Relaxed structures from a DFT study of an O vacancy near the interface of amorphous HfO2 on amorphous Al2O3

They can include metastable forms and reference structures, such as a clean host or a free molecule. Learned potentials proposed many of the starting structures, and made any amorphous part.

A reaction's end (Al52HHf40O157, charge +1), relaxed in r2SCAN:
250
Lattice="11 0 0 0 11 0 0 0 23.3476" pbc="T T T"
Al 3.313 7.162 0.012
O 0.767 4.517 0.149
Hf 0.064 6.554 0.224
Hf 4.711 2.312 0.437
Hf 1.199 9.489 0.356
O 9.687 3.083 0.519
O 3.764 5.457 0.531
O 2.431 0.158 0.561
O 7.131 7.274 0.624
Hf 8.189 1.841 0.814
Hf 4.535 9.994 0.962
Hf 8.101 8.946 1.11
O 1.762 7.586 1.164
O 10.097 8.243 1.158
O 4.434 7.835 1.317
O 8.611 10.978 1.491
O 7.5 4.989 1.575
O 0.994 1.927 1.684
Hf 5.372 5.828 1.831
O 6.332 9.828 1.805
O 5.09 3.772 1.946
O 4.427 1.179 2.016
O 10.226 5.678 2.035
Hf 0.092 3.768 2.135
O 0.949 9.781 2.397
O 7.094 1.773 2.635
O 3.5 9.948 2.672
Hf 2.36 0.71 2.758
O 1.681 4.38 3.013
Hf 2.924 8.012 3.046
Hf 10.715 8.211 3.155
O 8.45 9.004 3.183
Hf 8.439 5.251 3.315
O 3.948 6.301 3.33
Hf 7.382 10.885 3.368
O 9.557 3.479 3.526
O 6.618 6.456 3.504
Hf 5.273 2.634 3.645
O 1.258 7.078 3.687
O 3.46 1.831 4.129
O 9.429 6.926 4.221
O 7.089 3.969 4.337
O 1.242 0.832 4.436
O 8.97 0.532 4.481
O 4.482 4.231 4.575
Hf 2.563 5.205 4.565
Hf 7.466 7.926 4.739
O 6.389 9.745 4.768
Hf 8.39 2.49 5.016
O 3.184 8.503 4.958
O 10.79 9.085 4.975
O 6.442 1.545 5.121
Hf 10.759 0.046 5.459
O 1.876 3.535 5.546
Hf 5.685 5.557 5.576
O 7.73 6.037 5.782
O 5.739 7.575 5.846
O 4.135 0.228 6.04
Hf 4.606 9.259 6.018
Hf 2.602 1.631 6.069
O 1.28 6.061 6.056
O 10.274 2.054 6.17
O 10.009 5.083 6.173
Hf 10.439 7.163 6.163
O 8.594 8.54 6.274
O 3.785 5.834 6.461
O 1.399 0.001 6.826
O 4.293 2.767 6.899
O 8.094 3.149 6.891
Hf 0.631 4.138 6.992
Hf 5.632 1.201 7.111
O 7.717 0.782 7.447
O 0.831 8.173 7.378
O 9.886 10.593 7.41
O 6.233 4.993 7.474
Hf 8.332 5.075 7.478
Hf 2.53 6.942 7.646
Hf 7.892 9.802 7.592
O 5.851 10.105 7.678
O 1.572 2.437 7.823
O 3.652 8.701 7.834
Hf 9.402 1.746 8.037
O 9.491 6.823 7.983
O 10.041 3.806 8.414
O 1.469 5.335 8.414
Hf 0.659 9.947 8.359
Hf 4.805 3.999 8.494
O 3.809 0.787 8.627
O 5.943 2.312 8.813
O 4.082 5.903 9.244
O 10.977 0.806 9.363
O 8.377 9.243 9.396
Hf 4.267 9.956 9.406
Hf 2.19 1.663 9.6
O 3.191 3.509 9.665
O 8.134 5.371 9.696
O 2.111 10.345 9.764
O 2.234 7.317 9.946
Hf 9.473 7.42 9.917
O 8.83 2.161 9.954
O 5.776 8.473 9.971
O 10.991 8.689 9.96
Hf 2.211 5.229 10.286
Hf 9.699 3.978 10.411
O 5.851 10.977 10.409
O 0.831 3.739 10.521
O 5.692 4.021 10.518
Hf 5.59 1.948 10.819
Hf 4.504 7.148 10.813
O 10.476 5.969 10.967
Al 6.967 5.021 11.074
Hf 7.198 9.594 11.087
O 3.711 1.525 11.224
O 3.65 8.973 11.235
Hf 10.178 0.816 11.291
Hf 1.544 8.905 11.395
O 1.261 1.433 11.595
O 8.41 7.865 11.562
O 8.253 0.231 11.764
H 8.183 4.186 11.795
O 6.239 6.459 11.8
O 10.134 2.753 12.036
O 3.238 5.959 11.992
O 10.975 10.111 12.109
Al 0.883 3.149 12.217
O 6.483 2.061 12.625
Al 2.756 1.206 12.713
Al 10.761 6.197 12.728
O 1.091 7.415 12.79
Al 7.423 7.217 12.982
O 6.747 9.032 12.985
O 0.703 4.744 13.062
O 2.123 10.456 13.197
Al 8.111 1.343 13.29
O 2.248 2.879 13.359
O 9.059 6.089 13.417
O 4.254 0.638 13.629
O 9.848 0.791 13.624
Al 2.785 6.594 13.626
O 6.693 4.711 13.81
Al 0.336 10.693 13.868
O 3.517 8.211 13.998
Al 5.629 1.573 14.137
O 8.649 2.835 14.238
Al 8.339 4.566 14.194
Al 3.574 10.025 14.255
O 7.023 0.482 14.48
O 4.398 5.92 14.458
Al 6.819 9.72 14.634
Al 1.539 4.082 14.671
O 6.784 7.304 14.755
O 0.851 1.208 14.902
Al 10.223 2.134 14.909
Al 5.468 4.658 15.013
Al 4.888 7.568 15.035
O 1.966 5.832 15.059
O 10.798 9.66 15.195
O 5.255 2.858 15.305
O 10.826 3.839 15.332
O 5.175 9.499 15.289
O 8.204 9.214 15.619
O 3.047 10.803 15.764
O 8.449 5.23 15.885
Al 2.192 1.345 16.043
O 2.405 3.196 15.984
Al 8.188 7.378 15.957
O 9.972 7.111 16.169
O 9.603 1.23 16.295
Al 9.313 10.432 16.356
Al 10.262 5.205 16.465
Al 0.066 8.479 16.483
O 4.306 7.371 16.699
Al 2.292 6.277 16.798
O 5.853 4.896 16.853
Al 4.351 10.343 16.983
Al 5.506 2.462 17.085
O 1.633 7.946 17.126
O 5.286 0.788 17.205
O 7.256 2.869 17.348
Al 7.611 4.67 17.364
O 0.741 5.537 17.352
O 7.346 7.216 17.523
Al 8.5 1.661 17.573
O 10.355 9.713 17.623
O 8.022 10.978 17.633
O 2.49 1.554 17.748
Al 2.558 3.394 17.775
Al 5.599 7.669 17.844
O 3.195 5.195 17.892
O 9.636 4.391 17.974
O 5.538 9.394 18.034
O 2.98 10.088 18.196
O 4.416 3.183 18.39
Al 4.903 5.003 18.428
Al 2.134 8.672 18.669
Al 6.904 10.25 18.738
O 1.197 3.552 18.949
Al 0.187 5.045 19.029
O 9.134 2.064 19.136
O 7.639 5.143 19.085
O 5.328 6.596 19.183
Al 10.708 10.39 19.233
Al 2.699 0.518 19.251
Al 8.01 6.989 19.303
O 9.728 6.917 19.52
O 0.869 0.647 19.558
Al 8.852 3.855 19.599
O 7.647 8.863 19.555
O 0.699 9.003 19.663
O 3.078 7.933 19.932
O 1.13 6.271 19.953
O 6.718 0.449 20.104
Al 1.023 2.319 20.205
O 2.776 2.003 20.287
O 5.383 4.443 20.257
Al 4.004 3.224 20.374
Al 0.023 7.576 20.45
O 9.466 10.789 20.394
Al 8.286 1.294 20.546
O 3.798 10.657 20.54
O 10.303 4.237 20.557
Al 2.704 6.321 20.767
O 7.878 3.067 20.889
Al 5.721 6.094 20.989
O 7.272 6.976 21.04
O 3.008 4.543 21.116
Al 3.985 8.905 21.144
Al 5.295 0.331 21.263
Al 7.25 8.716 21.265
O 5.09 2.26 21.419
Al 6.406 3.501 21.649
O 5.667 9.388 21.578
O 4.328 6.98 21.718
O 0.497 2.413 21.917
Al 9.565 10.63 22.141
O 0.087 8.104 22.165
O 8.498 1.013 22.32
Al 10.39 3.869 22.354
O 6.374 5.105 22.432
O 1.947 6.35 22.415
O 8.415 9.312 22.457
O 9.452 5.546 22.726
O 3.112 8.974 22.778
Al 2.521 4.569 22.891
O 0.095 10.959 22.91
O 5.18 0.418 23.042
O 2.836 2.805 23.234
Al 1.361 1.548 23.29
O 6.647 2.731 23.305
Al 7.78 5.752 23.31

A reaction's end (Al52HHf40O157, charge +1), relaxed in r2SCAN:
250
Lattice="11 0 0 0 11 0 0 0 23.3476" pbc="T T T"
Al 3.313 7.171 0.022
O 0.765 4.522 0.15
Hf 0.059 6.562 0.239
Hf 1.205 9.508 0.348
Hf 4.709 2.299 0.438
O 2.433 0.173 0.544
O 9.682 3.086 0.515
O 3.763 5.465 0.536
O 7.125 7.272 0.62
Hf 8.186 1.842 0.81
Hf 4.531 9.998 0.978
Hf 8.086 8.95 1.103
O 1.756 7.61 1.169
O 10.074 8.239 1.156
O 4.433 7.838 1.327
O 8.606 10.982 1.478
O 7.491 4.991 1.588
O 0.995 1.942 1.678
Hf 5.374 5.828 1.837
O 6.326 9.829 1.818
O 5.08 3.766 1.943
O 4.426 1.161 2.013
O 10.206 5.662 2.024
Hf 0.084 3.775 2.144
O 0.909 9.844 2.368
O 7.086 1.776 2.623
O 3.464 9.946 2.669
Hf 2.353 0.724 2.755
O 1.665 4.406 3.025
Hf 2.92 8.007 3.065
Hf 10.698 8.29 3.149
O 8.453 9.03 3.179
Hf 8.443 5.268 3.33
O 3.939 6.296 3.334
Hf 7.384 10.897 3.375
O 9.551 3.488 3.53
O 6.609 6.474 3.496
Hf 5.282 2.638 3.647
O 1.224 7.14 3.693
O 3.47 1.833 4.128
O 9.435 6.958 4.197
O 7.08 3.972 4.33
O 1.248 0.859 4.432
O 8.973 0.554 4.48
O 4.488 4.231 4.583
Hf 2.581 5.189 4.582
Hf 7.474 7.938 4.736
O 6.391 9.757 4.771
Hf 8.386 2.505 5.024
O 3.207 8.504 4.97
O 10.787 9.133 4.974
O 6.448 1.548 5.12
Hf 10.767 0.088 5.464
O 1.885 3.533 5.553
Hf 5.699 5.565 5.575
O 7.748 6.036 5.736
O 5.761 7.584 5.862
O 1.306 6.069 6.049
Hf 4.626 9.268 6.033
O 4.153 0.238 6.054
Hf 2.621 1.642 6.078
O 10.034 5.098 6.136
Hf 10.486 7.184 6.122
O 10.286 2.084 6.171
O 8.602 8.562 6.258
O 3.805 5.84 6.472
O 1.415 0.024 6.819
O 4.309 2.78 6.92
O 8.097 3.169 6.889
Hf 0.63 4.143 6.995
Hf 5.639 1.218 7.129
O 0.871 8.205 7.345
O 7.729 0.81 7.448
O 9.902 10.62 7.408
O 6.261 5.01 7.461
Hf 8.371 5.103 7.46
Hf 2.54 6.957 7.647
Hf 7.912 9.829 7.575
O 5.869 10.12 7.696
O 1.58 2.446 7.829
O 3.676 8.708 7.849
O 9.551 6.862 7.927
Hf 9.415 1.779 8.041
O 10.03 3.84 8.41
O 1.495 5.332 8.397
Hf 0.673 9.965 8.354
Hf 4.839 4.04 8.512
O 3.818 0.788 8.644
O 5.95 2.327 8.84
O 4.103 5.939 9.259
O 10.998 0.821 9.366
O 8.383 9.276 9.383
Hf 4.281 9.952 9.425
Hf 2.212 1.692 9.603
O 8.165 5.472 9.607
O 3.21 3.534 9.653
O 2.127 10.343 9.776
O 2.175 7.317 9.925
Hf 9.473 7.412 9.878
O 10.983 8.714 9.928
O 8.86 2.161 9.961
O 5.807 8.491 10.006
Hf 2.21 5.251 10.277
O 5.839 0.01 10.449
O 0.851 3.761 10.545
Hf 9.669 3.989 10.455
O 5.729 4.078 10.524
Hf 5.615 2 10.836
Hf 4.583 7.114 10.85
O 10.497 6.005 10.957
Al 7.13 4.992 11.089
Hf 7.22 9.634 11.071
O 3.737 1.583 11.247
O 3.658 8.93 11.228
Hf 10.19 0.831 11.286
Hf 1.546 8.89 11.35
O 8.438 7.914 11.533
O 1.277 1.437 11.598
O 8.219 0.309 11.774
O 6.285 6.435 11.846
O 3.245 5.969 11.989
O 10.152 2.746 12.062
O 10.97 10.112 12.097
Al 0.895 3.161 12.221
Al 2.757 1.202 12.711
O 6.424 2.17 12.742
Al 10.767 6.224 12.715
O 1.108 7.422 12.801
Al 7.477 7.283 12.94
O 6.787 9.053 12.984
O 0.693 4.76 13.074
O 2.12 10.443 13.2
Al 8.113 1.352 13.31
H 6.512 3.722 13.344
O 2.247 2.881 13.377
O 9.078 6.187 13.468
O 4.252 0.6 13.622
O 9.836 0.769 13.644
Al 2.747 6.597 13.61
O 6.645 4.515 13.926
Al 0.332 10.67 13.859
O 3.531 8.182 13.995
Al 8.429 4.579 14.105
Al 5.591 1.515 14.21
O 8.65 2.834 14.248
Al 3.564 9.996 14.251
O 7.019 0.476 14.494
O 4.401 5.865 14.46
Al 6.823 9.716 14.636
Al 1.532 4.082 14.674
O 6.784 7.227 14.708
O 0.855 1.188 14.905
Al 10.23 2.114 14.909
Al 4.901 7.529 15.014
O 1.969 5.828 15.066
Al 5.354 4.609 15.167
O 10.796 9.636 15.192
O 10.816 3.831 15.322
O 5.185 9.47 15.284
O 5.196 2.801 15.383
O 8.199 9.177 15.606
O 8.426 5.212 15.832
O 3.066 10.795 15.766
Al 8.188 7.328 15.919
Al 2.192 1.333 16.044
O 2.39 3.192 15.994
O 9.971 7.085 16.179
O 9.608 1.212 16.295
Al 9.31 10.408 16.346
Al 10.257 5.195 16.453
Al 0.06 8.457 16.486
O 4.312 7.336 16.679
Al 2.287 6.26 16.807
O 5.852 4.887 16.891
Al 4.34 10.301 16.998
O 1.629 7.927 17.135
Al 5.502 2.399 17.16
O 5.306 0.725 17.263
O 7.247 2.845 17.351
Al 7.637 4.651 17.355
O 0.732 5.515 17.357
O 7.348 7.179 17.497
Al 8.504 1.643 17.569
O 10.349 9.695 17.62
O 8.015 10.961 17.613
O 2.501 1.544 17.749
Al 2.542 3.384 17.786
Al 5.603 7.629 17.828
O 9.591 4.378 17.939
O 3.201 5.171 17.892
O 5.526 9.348 18.035
O 2.962 10.072 18.199
O 4.416 3.161 18.418
Al 4.906 4.979 18.471
Al 2.119 8.657 18.68
Al 6.885 10.239 18.715
O 1.171 3.543 18.947
Al 0.168 5.051 19.038
O 9.135 2.052 19.132
O 7.623 5.127 19.082
O 5.323 6.585 19.186
Al 10.697 10.377 19.23
Al 2.692 0.507 19.256
Al 8.012 6.973 19.287
O 0.86 0.636 19.549
O 9.737 6.875 19.5
O 7.66 8.854 19.525
Al 8.832 3.841 19.597
O 0.681 8.988 19.665
O 3.071 7.926 19.939
O 1.13 6.263 19.961
O 6.712 0.437 20.087
Al 1.004 2.307 20.203
O 2.756 1.996 20.291
O 5.364 4.44 20.276
Al 3.984 3.213 20.401
O 9.457 10.78 20.391
Al 8.276 1.282 20.538
O 10.28 4.235 20.548
Al 0.011 7.56 20.456
O 3.794 10.653 20.536
Al 2.7 6.32 20.782
O 7.852 3.048 20.87
Al 5.727 6.097 20.998
O 7.277 6.977 21.02
O 2.994 4.542 21.125
Al 3.989 8.899 21.143
Al 7.26 8.718 21.238
Al 5.297 0.317 21.26
O 5.083 2.249 21.423
O 5.674 9.384 21.546
Al 6.398 3.497 21.653
O 4.331 6.98 21.722
O 0.489 2.421 21.913
Al 9.558 10.63 22.141
O 0.072 8.098 22.164
O 8.492 1.015 22.312
Al 10.387 3.879 22.356
O 6.39 5.106 22.427
O 1.947 6.361 22.427
O 8.405 9.313 22.45
O 9.452 5.55 22.723
O 3.123 8.98 22.779
Al 2.518 4.576 22.904
O 0.093 10.963 22.893
O 5.188 0.403 23.04
O 2.839 2.812 23.232
Al 1.361 1.562 23.286
O 6.64 2.732 23.304
Al 7.785 5.747 23.326

A reaction's end (Al52HHf40O157, charge +1), relaxed in HSE06:
250
Lattice="11 0 0 0 11 0 0 0 23.3476" pbc="T T T"
Al 3.311 7.171 0.018
O 0.764 4.524 0.151
Hf 0.052 6.56 0.237
Hf 1.196 9.513 0.342
Hf 4.701 2.299 0.433
O 2.418 0.181 0.531
O 9.683 3.075 0.514
O 3.764 5.463 0.524
O 7.139 7.273 0.598
Hf 8.178 1.841 0.802
Hf 4.528 9.998 0.966
O 10.067 8.234 1.147
Hf 8.081 8.947 1.085
O 1.747 7.616 1.162
O 4.426 7.83 1.326
O 8.595 10.984 1.471
O 7.47 4.992 1.578
O 1.004 1.949 1.682
Hf 5.356 5.814 1.846
O 6.325 9.826 1.797
O 4.412 1.149 1.998
O 5.067 3.754 1.951
O 10.192 5.648 2.01
Hf 0.084 3.779 2.146
O 0.884 9.861 2.352
O 7.075 1.762 2.62
O 3.437 9.934 2.634
Hf 2.359 0.722 2.746
O 1.646 4.413 3.052
Hf 2.908 7.998 3.056
Hf 10.677 8.323 3.14
O 8.452 9.027 3.161
Hf 8.436 5.263 3.315
O 3.914 6.278 3.317
Hf 7.396 10.886 3.362
O 9.547 3.488 3.523
O 6.604 6.457 3.495
Hf 5.299 2.627 3.656
O 1.198 7.183 3.7
O 3.498 1.808 4.135
O 9.43 6.955 4.181
O 7.095 3.962 4.331
O 1.275 0.844 4.443
O 8.977 0.553 4.472
O 4.517 4.225 4.596
Hf 2.618 5.159 4.593
Hf 7.477 7.928 4.728
O 6.376 9.743 4.731
O 3.245 8.521 4.94
Hf 8.397 2.499 5.028
O 10.776 9.136 4.975
O 6.46 1.555 5.148
Hf 10.777 0.086 5.466
O 1.923 3.508 5.56
Hf 5.726 5.551 5.609
O 7.762 6.035 5.736
O 5.781 7.576 5.868
O 1.341 6.045 6.045
Hf 4.655 9.264 6.02
O 4.176 0.244 6.104
Hf 2.631 1.613 6.077
O 10.074 5.085 6.141
Hf 10.531 7.177 6.087
O 10.294 2.056 6.162
O 8.587 8.592 6.227
O 3.828 5.851 6.462
O 1.411 0.005 6.827
O 8.138 3.159 6.898
O 4.348 2.789 6.979
Hf 0.671 4.126 6.994
Hf 5.659 1.222 7.172
O 0.919 8.19 7.321
O 9.902 10.609 7.408
O 7.733 0.796 7.49
O 6.292 4.989 7.487
Hf 8.424 5.104 7.453
Hf 2.565 6.942 7.646
Hf 7.924 9.81 7.585
O 5.887 10.102 7.695
O 1.613 2.413 7.822
O 3.707 8.681 7.838
O 9.582 6.916 7.864
Hf 9.437 1.756 8.041
O 10.111 3.775 8.397
O 1.521 5.321 8.4
Hf 0.652 9.924 8.354
Hf 4.886 4.019 8.572
O 3.888 0.789 8.713
O 6.005 2.352 8.906
O 4.137 5.877 9.292
O 0 0.798 9.368
O 8.385 9.212 9.384
Hf 4.284 9.916 9.419
O 8.392 5.444 9.53
Hf 2.197 1.647 9.612
O 3.216 3.482 9.661
O 2.119 10.326 9.741
O 2.262 7.284 9.932
Hf 9.427 7.326 9.864
O 0.001 8.642 9.916
O 8.884 2.169 9.956
O 5.799 8.446 10.031
Hf 2.242 5.205 10.273
Hf 9.66 4.034 10.377
O 0.83 3.765 10.533
O 5.844 10.929 10.458
Hf 5.526 1.884 10.833
O 5.592 3.971 10.77
Hf 4.532 7.128 10.854
O 10.495 5.986 10.993
Hf 7.246 9.589 11.078
O 3.631 8.942 11.23
Hf 10.176 0.868 11.286
O 3.654 1.486 11.26
Hf 1.514 8.88 11.345
O 8.401 7.851 11.534
O 1.224 1.455 11.612
O 8.238 0.273 11.76
H 8.096 4.31 11.79
Al 6.504 4.699 12.027
O 3.229 5.938 12.008
O 6.167 6.443 11.993
O 10.102 2.805 12.053
O 10.967 10.119 12.085
Al 0.849 3.18 12.223
Al 2.705 1.207 12.746
O 6.444 2.111 12.653
Al 10.76 6.207 12.732
O 1.093 7.42 12.805
Al 7.46 7.282 12.97
O 6.818 9.056 13.002
O 0.69 4.763 13.097
O 2.105 10.462 13.219
Al 8.099 1.348 13.283
O 2.208 2.885 13.374
O 9.049 6.092 13.438
O 9.838 0.798 13.617
Al 2.742 6.6 13.618
O 4.227 0.652 13.655
O 6.663 4.599 13.813
Al 0.316 10.679 13.85
O 3.515 8.194 14.001
Al 5.607 1.567 14.164
O 8.624 2.828 14.249
Al 8.393 4.559 14.207
Al 3.556 10.018 14.259
O 7.008 0.493 14.474
O 4.415 5.887 14.457
Al 6.814 9.738 14.641
Al 1.514 4.082 14.679
O 6.793 7.266 14.746
O 0.833 1.193 14.911
Al 10.212 2.121 14.904
Al 4.889 7.553 15.02
Al 5.432 4.648 15.104
O 1.972 5.825 15.07
O 10.768 9.653 15.188
O 5.247 2.855 15.34
O 10.786 3.843 15.329
O 5.171 9.491 15.268
O 8.181 9.214 15.634
O 3.041 10.792 15.775
O 8.411 5.211 15.879
Al 2.174 1.332 16.046
O 2.37 3.185 15.991
Al 8.169 7.383 15.959
O 9.948 7.103 16.17
O 9.584 1.228 16.29
Al 9.305 10.431 16.356
Al 10.238 5.203 16.472
Al 0.045 8.476 16.481
O 4.318 7.361 16.684
Al 2.261 6.266 16.804
O 5.854 4.899 16.875
Al 4.335 10.331 16.993
Al 5.496 2.438 17.119
O 1.614 7.938 17.129
O 5.284 0.766 17.212
O 7.239 2.865 17.364
Al 7.615 4.665 17.39
O 0.711 5.535 17.36
O 7.342 7.195 17.525
Al 8.491 1.661 17.574
O 10.351 9.718 17.617
O 8.015 10.981 17.63
O 2.482 1.546 17.747
Al 2.539 3.383 17.779
Al 5.596 7.656 17.838
O 3.179 5.182 17.878
O 9.593 4.393 17.965
O 5.533 9.38 18.023
O 2.965 10.079 18.202
O 4.402 3.181 18.387
Al 4.88 4.997 18.44
Al 2.113 8.667 18.674
Al 6.893 10.246 18.727
O 1.171 3.552 18.943
Al 0.165 5.053 19.044
O 9.128 2.064 19.133
O 7.624 5.139 19.105
O 5.304 6.591 19.176
Al 10.696 10.391 19.231
Al 2.684 0.516 19.253
Al 8.009 6.982 19.304
O 9.73 6.888 19.517
O 7.654 8.864 19.532
O 0.858 0.646 19.558
Al 8.835 3.848 19.607
O 0.673 8.996 19.657
O 3.056 7.939 19.941
O 1.125 6.27 19.96
O 6.704 0.444 20.09
Al 1.008 2.321 20.202
O 2.76 2.01 20.274
O 5.354 4.444 20.253
Al 3.98 3.23 20.391
O 9.452 10.792 20.385
Al 8.27 1.289 20.534
Al 0.012 7.569 20.455
O 3.782 10.661 20.536
O 10.287 4.229 20.556
Al 2.695 6.33 20.784
O 7.849 3.05 20.869
Al 5.716 6.095 20.982
O 7.255 6.991 21.014
O 2.99 4.552 21.119
Al 3.976 8.908 21.142
Al 7.243 8.726 21.238
Al 5.284 0.324 21.253
O 5.073 2.262 21.418
O 5.66 9.392 21.539
Al 6.393 3.498 21.643
O 4.321 6.982 21.711
O 0.497 2.425 21.914
Al 9.55 10.639 22.132
O 0.074 8.095 22.162
O 8.486 1.021 22.306
Al 10.388 3.876 22.363
O 6.391 5.105 22.404
O 1.943 6.361 22.427
O 8.395 9.325 22.437
O 9.447 5.54 22.722
O 3.124 8.982 22.781
Al 2.515 4.581 22.895
O 0.08 10.959 22.887
O 5.173 0.409 23.028
O 2.837 2.82 23.227
Al 1.361 1.575 23.289
O 6.631 2.731 23.297
Al 7.778 5.74 23.319
